Relaxed structures: Cmcm HfGe2(010) on Im-3m W(111)

6 cells of HfGe2(010) on 5 of W(111), with [100] along [1-21]; the film is strained by +2.4% and −0.3% in the plane and −0.8% along its normal. The learned potential PET-MAD placed the film on the substrate, for up to three pairs of terminations. DFT then relaxed up to 6 Å on each side of the interface, with the rest of the substrate held and the rest of the film rigid, and the same atoms of each slab alone.

The interface (48 Ge, 24 Hf and 65 W atoms), relaxed in r2SCAN+rVV10:
137
Lattice="0 7.7376 0 -11.1682 -3.8688 0 0 0 38.4" pbc="T T F"
W -8.93 -0.004 6.661
W -4.463 -0.004 6.661
W -11.163 3.865 6.661
W -6.696 3.865 6.661
W -2.229 3.865 6.661
W -8.928 -2.583 7.391
W -11.162 1.286 7.391
W -6.694 1.286 7.391
W -2.227 1.286 7.391
W -4.461 5.154 7.391
W -11.164 -1.295 8.179
W -6.697 -1.295 8.179
W -8.93 2.573 8.179
W -4.463 2.573 8.179
W -2.229 6.442 8.179
W -8.931 -0.002 9.149
W -4.463 -0.002 9.149
W -11.164 3.867 9.149
W -6.697 3.867 9.149
W -2.23 3.867 9.149
W -8.932 -2.581 10.064
W -11.165 1.288 10.064
W -6.698 1.288 10.064
W -2.231 1.288 10.064
W -4.464 5.157 10.064
W -11.166 -1.29 10.975
W -6.699 -1.29 10.975
W -8.933 2.579 10.975
W -4.465 2.579 10.975
W -2.232 6.447 10.975
W -8.935 0 11.897
W -4.467 0 11.897
W 0 0 11.897
W -6.701 3.869 11.897
W -2.234 3.869 11.897
W -8.926 -2.577 12.8
W -6.697 1.288 12.832
W -2.243 1.292 12.8
W -4.47 5.158 12.832
W 0 5.158 12.817
W -6.696 -1.294 13.727
W -8.924 2.573 13.717
W -4.473 2.576 13.726
W -0.001 2.579 13.698
W -2.243 6.442 13.718
W -8.937 0.009 14.626
W -6.679 3.863 14.649
W -2.234 3.879 14.629
W -0.002 7.73 14.582
W -4.492 -0.007 14.652
W -8.908 -2.575 15.45
W -2.262 1.295 15.452
W 0 5.147 15.529
W -6.708 1.282 15.576
W -4.462 5.152 15.578
W -0.001 2.586 16.422
W -6.737 -1.285 16.516
W -8.926 2.577 16.462
W -4.436 2.585 16.512
W -2.248 6.446 16.468
W -0.003 0.034 17.172
W -8.995 -0.069 17.339
W -2.18 3.804 17.342
W -4.492 0.028 17.364
W -6.681 3.894 17.357
Ge -9.042 -2.876 18.083
Ge -2.13 0.992 18.088
Hf -0.003 5.406 18.512
Hf -6.949 1.354 18.571
Hf -4.228 5.23 18.588
Hf -11.167 -1.69 19.393
Hf -7.297 -1.636 19.541
Hf -3.879 2.244 19.537
Ge -6.113 3.655 19.847
Ge -5.082 -0.195 19.866
Ge -9.229 0.275 19.919
Ge -1.939 4.137 19.922
Ge 0 0.201 21.304
Ge -11.166 0.287 21.599
Ge -7.386 0.317 21.571
Ge -3.785 4.196 21.558
Ge -3.599 0.308 21.681
Ge -7.552 4.178 21.69
Hf -9.317 -1.654 22.281
Hf -5.537 -1.637 22.341
Hf -9.325 2.212 22.323
Hf -5.625 2.223 22.337
Hf -1.852 2.216 22.288
Hf -1.83 6.076 22.324
Ge -11.163 -1.654 24.473
Ge -7.441 -1.654 24.473
Ge -9.302 0.28 24.457
Ge -5.579 0.28 24.457
Ge -1.856 0.28 24.457
Ge -11.163 2.214 24.473
Ge -7.441 2.214 24.473
Ge -3.718 2.214 24.473
Ge -9.302 4.149 24.457
Ge -5.579 4.149 24.457
Ge -1.856 4.149 24.457
Ge -3.718 6.083 24.473
Hf -11.163 -3.589 26.609
Hf -11.163 0.28 26.609
Hf -7.441 0.28 26.609
Hf -3.718 0.28 26.609
Hf -7.441 4.149 26.609
Hf -3.718 4.149 26.609
Ge -9.302 -1.655 27.279
Ge -5.579 -1.655 27.279
Ge -9.302 2.214 27.279
Ge -5.579 2.214 27.279
Ge -1.856 2.214 27.279
Ge -1.856 6.083 27.279
Ge -11.164 -1.656 29.197
Ge -7.441 -1.656 29.197
Ge -11.164 2.213 29.197
Ge -7.441 2.213 29.197
Ge -3.718 2.213 29.197
Ge -3.718 6.081 29.197
Hf -9.302 0.278 29.502
Hf -5.579 0.278 29.502
Hf -1.857 0.278 29.502
Hf -9.302 4.147 29.502
Hf -5.579 4.147 29.502
Hf -1.857 4.147 29.502
Ge -11.165 -3.586 31.792
Ge -9.301 -1.647 31.799
Ge -5.578 -1.647 31.799
Ge -11.165 0.283 31.792
Ge -7.442 0.283 31.792
Ge -3.719 0.283 31.792
Ge -9.301 2.222 31.799
Ge -5.578 2.222 31.799
Ge -1.855 2.222 31.799
Ge -7.442 4.152 31.792
Ge -3.719 4.152 31.792
Ge -1.855 6.09 31.799

The strained slab of Cmcm HfGe2(010) alone (48 Ge and 24 Hf atoms), relaxed in r2SCAN+rVV10:
72
Lattice="0 7.7376 0 -11.1682 -3.8688 0 0 0 25.6" pbc="T T F"
Ge -9.313 0.312 6.457
Ge -5.591 0.312 6.457
Ge -1.868 0.312 6.457
Ge -9.313 4.181 6.457
Ge -5.591 4.181 6.457
Ge -1.868 4.181 6.457
Hf -7.452 -1.622 6.655
Hf -7.452 2.246 6.655
Hf -3.729 2.246 6.655
Hf -0.007 2.246 6.655
Hf -3.729 6.115 6.655
Hf -0.007 6.115 6.655
Ge -7.452 0.312 8.683
Ge -3.729 0.312 8.683
Ge -0.007 0.312 8.683
Ge -7.452 4.181 8.683
Ge -3.729 4.181 8.683
Ge -0.007 4.181 8.683
Hf -9.314 -1.622 9.495
Hf -5.591 -1.622 9.495
Hf -9.314 2.247 9.495
Hf -5.591 2.247 9.495
Hf -1.868 2.247 9.495
Hf -1.868 6.115 9.495
Ge -7.452 -1.622 11.643
Ge -9.314 0.312 11.627
Ge -5.591 0.312 11.627
Ge -1.868 0.312 11.627
Ge -7.452 2.247 11.643
Ge -3.73 2.247 11.643
Ge -0.007 2.247 11.643
Ge -9.314 4.181 11.627
Ge -5.591 4.181 11.627
Ge -1.868 4.181 11.627
Ge -3.73 6.115 11.643
Ge -0.007 6.115 11.643
Hf -7.452 0.312 13.779
Hf -3.73 0.312 13.779
Hf -0.007 0.312 13.779
Hf -7.452 4.181 13.779
Hf -3.73 4.181 13.779
Hf -0.007 4.181 13.779
Ge -9.314 -1.622 14.449
Ge -5.591 -1.622 14.449
Ge -9.314 2.246 14.449
Ge -5.591 2.246 14.449
Ge -1.868 2.246 14.449
Ge -1.868 6.115 14.449
Ge -7.453 -1.624 16.367
Ge -7.453 2.245 16.367
Ge -3.73 2.245 16.367
Ge -0.007 2.245 16.367
Ge -3.73 6.114 16.367
Ge -0.007 6.114 16.367
Hf -9.314 0.31 16.672
Hf -5.591 0.31 16.672
Hf -1.868 0.31 16.672
Hf -9.314 4.179 16.672
Hf -5.591 4.179 16.672
Hf -1.868 4.179 16.672
Ge -9.313 -1.615 18.969
Ge -5.59 -1.615 18.969
Ge -7.454 0.315 18.962
Ge -3.731 0.315 18.962
Ge -0.008 0.315 18.962
Ge -9.313 2.254 18.969
Ge -5.59 2.254 18.969
Ge -1.867 2.254 18.969
Ge -7.454 4.184 18.962
Ge -3.731 4.184 18.962
Ge -0.008 4.184 18.962
Ge -1.867 6.123 18.969

The interface (48 Ge, 24 Hf and 65 W atoms), relaxed in r2SCAN+rVV10:
137
Lattice="0 7.7376 0 -11.1682 -3.8688 0 0 0 38.4" pbc="T T F"
W -8.93 -0.004 6.777
W -4.463 -0.004 6.777
W -11.163 3.865 6.777
W -6.696 3.865 6.777
W -2.229 3.865 6.777
W -8.928 -2.583 7.507
W -11.162 1.286 7.507
W -6.694 1.286 7.507
W -2.227 1.286 7.507
W -4.461 5.154 7.507
W -11.164 -1.295 8.294
W -6.697 -1.295 8.294
W -8.93 2.573 8.294
W -4.463 2.573 8.294
W -2.229 6.442 8.294
W -8.931 -0.002 9.264
W -4.463 -0.002 9.264
W -11.164 3.867 9.264
W -6.697 3.867 9.264
W -2.23 3.867 9.264
W -8.932 -2.581 10.18
W -11.165 1.288 10.18
W -6.698 1.288 10.18
W -2.231 1.288 10.18
W -4.464 5.157 10.18
W -11.166 -1.29 11.09
W -6.699 -1.29 11.09
W -8.933 2.579 11.09
W -4.465 2.579 11.09
W -2.232 6.447 11.09
W -8.935 0 12.013
W -4.467 0 12.013
W 0 0 12.013
W -6.701 3.869 12.013
W -2.234 3.869 12.013
W -8.935 -2.577 12.943
W -11.165 1.295 12.923
W -6.698 1.292 12.946
W -2.232 1.289 12.947
W -4.468 5.163 12.92
W -11.165 -1.293 13.826
W -6.702 -1.285 13.834
W -8.935 2.582 13.835
W -4.469 2.576 13.826
W -2.236 6.448 13.823
W -8.926 0.006 14.745
W -6.714 3.87 14.743
W -2.234 3.861 14.733
W -4.47 0.01 14.775
W 0.001 0.009 14.776
W -2.237 1.293 15.645
W -4.47 5.153 15.576
W 0 5.152 15.579
W -8.951 -2.576 15.659
W -6.689 1.297 15.66
W -2.237 6.433 16.544
W -11.155 -1.295 16.582
W -6.693 -1.269 16.602
W -8.948 2.601 16.609
W -4.484 2.573 16.578
W -8.902 0.016 17.372
W -2.24 3.814 17.391
W -6.737 3.889 17.368
W -4.401 -0.029 17.515
W -0.079 -0.028 17.508
Ge -4.403 5.183 18.186
Ge -0.078 5.187 18.19
Ge -7.922 -1.995 18.968
Ge -2.24 -0.303 19.03
Ge -7.743 1.892 18.979
Ge -3.741 2.003 19.088
Ge -0.757 2.007 19.084
Ge -6.28 -0.11 19.199
Ge -9.4 3.759 19.224
Ge -9.888 -0.312 19.667
Ge -5.786 3.558 19.673
Ge -2.258 4.084 19.854
Hf -4.094 -0.444 21.169
Hf -0.411 7.291 21.197
Hf -7.81 -0.545 21.571
Hf -7.865 3.317 21.582
Hf -4.099 3.281 21.691
Hf -0.404 3.282 21.692
Ge -9.745 1.439 22.015
Ge -5.928 5.311 22.011
Ge -9.697 -2.497 22.066
Ge -5.967 1.372 22.061
Ge -2.252 1.357 22.058
Ge -2.257 5.404 22.119
Ge -7.836 -2.441 23.905
Ge -7.836 1.427 23.905
Ge -4.114 1.427 23.905
Ge -0.391 1.427 23.905
Ge -4.114 5.296 23.905
Ge -0.391 5.296 23.905
Hf -9.698 -0.507 24.576
Hf -5.975 -0.507 24.576
Hf -2.252 -0.507 24.576
Hf -9.698 3.362 24.576
Hf -5.975 3.362 24.576
Hf -2.252 3.362 24.576
Ge -9.698 -2.442 26.712
Ge -7.837 -0.507 26.728
Ge -4.114 -0.507 26.728
Ge -9.698 1.427 26.712
Ge -5.975 1.427 26.712
Ge -2.252 1.427 26.712
Ge -7.837 3.362 26.728
Ge -4.114 3.362 26.728
Ge -0.391 3.362 26.728
Ge -5.975 5.296 26.712
Ge -2.252 5.296 26.712
Ge -0.391 7.231 26.728
Hf -7.837 -2.447 28.834
Hf -7.837 1.422 28.834
Hf -4.114 1.422 28.834
Hf -0.391 1.422 28.834
Hf -4.114 5.291 28.834
Hf -0.391 5.291 28.834
Ge -9.699 -0.511 29.588
Ge -5.976 -0.511 29.588
Ge -2.253 -0.511 29.588
Ge -9.699 3.358 29.588
Ge -5.976 3.358 29.588
Ge -2.253 3.358 29.588
Hf -9.701 -2.444 31.541
Hf -9.701 1.425 31.541
Hf -5.979 1.425 31.541
Hf -2.256 1.425 31.541
Hf -5.979 5.294 31.541
Hf -2.256 5.294 31.541
Ge -7.838 -0.51 31.721
Ge -4.115 -0.51 31.721
Ge -7.838 3.359 31.721
Ge -4.115 3.359 31.721
Ge -0.393 3.359 31.721
Ge -0.393 7.228 31.721

The strained slab of Cmcm HfGe2(010) alone (48 Ge and 24 Hf atoms), relaxed in r2SCAN+rVV10:
72
Lattice="0 7.7376 0 -11.1682 -3.8688 0 0 0 25.6" pbc="T T F"
Ge -9.71 -0.493 6.407
Ge -5.983 -0.493 6.411
Ge -2.262 -0.493 6.409
Ge -9.706 3.376 6.42
Ge -5.987 3.376 6.414
Ge -2.264 3.376 6.412
Ge -7.845 -2.427 6.606
Ge -7.844 1.443 6.603
Ge -4.122 1.442 6.611
Ge -0.399 1.442 6.608
Ge -4.123 5.311 6.609
Ge -0.4 5.311 6.609
Hf -7.844 -0.493 8.871
Hf -4.121 -0.493 8.874
Hf -7.843 3.376 8.875
Hf -4.121 3.376 8.875
Hf -0.398 3.376 8.873
Hf -0.398 7.244 8.875
Ge -9.705 -2.427 9.257
Ge -9.705 1.441 9.258
Ge -5.983 1.441 9.257
Ge -2.259 1.442 9.257
Ge -5.982 5.311 9.258
Ge -2.26 5.31 9.257
Ge -7.844 -2.428 11.166
Ge -7.844 1.441 11.166
Ge -4.121 1.441 11.166
Ge -0.398 1.441 11.166
Ge -4.121 5.31 11.166
Ge -0.398 5.31 11.166
Hf -9.705 -0.493 11.837
Hf -5.983 -0.493 11.837
Hf -2.26 -0.493 11.837
Hf -9.705 3.376 11.837
Hf -5.983 3.376 11.837
Hf -2.26 3.376 11.837
Ge -9.705 -2.428 13.973
Ge -7.844 -0.493 13.989
Ge -4.121 -0.493 13.989
Ge -9.705 1.441 13.973
Ge -5.983 1.441 13.973
Ge -2.26 1.441 13.973
Ge -7.844 3.375 13.989
Ge -4.121 3.375 13.989
Ge -0.399 3.376 13.989
Ge -5.983 5.31 13.973
Ge -2.26 5.31 13.973
Ge -0.399 7.244 13.989
Hf -7.844 -2.433 16.096
Hf -7.844 1.436 16.096
Hf -4.121 1.436 16.096
Hf -0.399 1.436 16.096
Hf -4.121 5.305 16.096
Hf -0.399 5.305 16.096
Ge -9.706 -0.497 16.849
Ge -5.984 -0.497 16.849
Ge -2.261 -0.497 16.849
Ge -9.706 3.372 16.849
Ge -5.984 3.372 16.849
Ge -2.261 3.372 16.849
Hf -9.709 -2.43 18.802
Hf -9.709 1.439 18.802
Hf -5.986 1.439 18.802
Hf -2.263 1.439 18.802
Hf -5.986 5.308 18.802
Hf -2.263 5.308 18.802
Ge -7.845 -0.496 18.983
Ge -4.123 -0.496 18.983
Ge -7.845 3.373 18.983
Ge -4.123 3.373 18.983
Ge -0.4 3.373 18.983
Ge -0.4 7.242 18.983
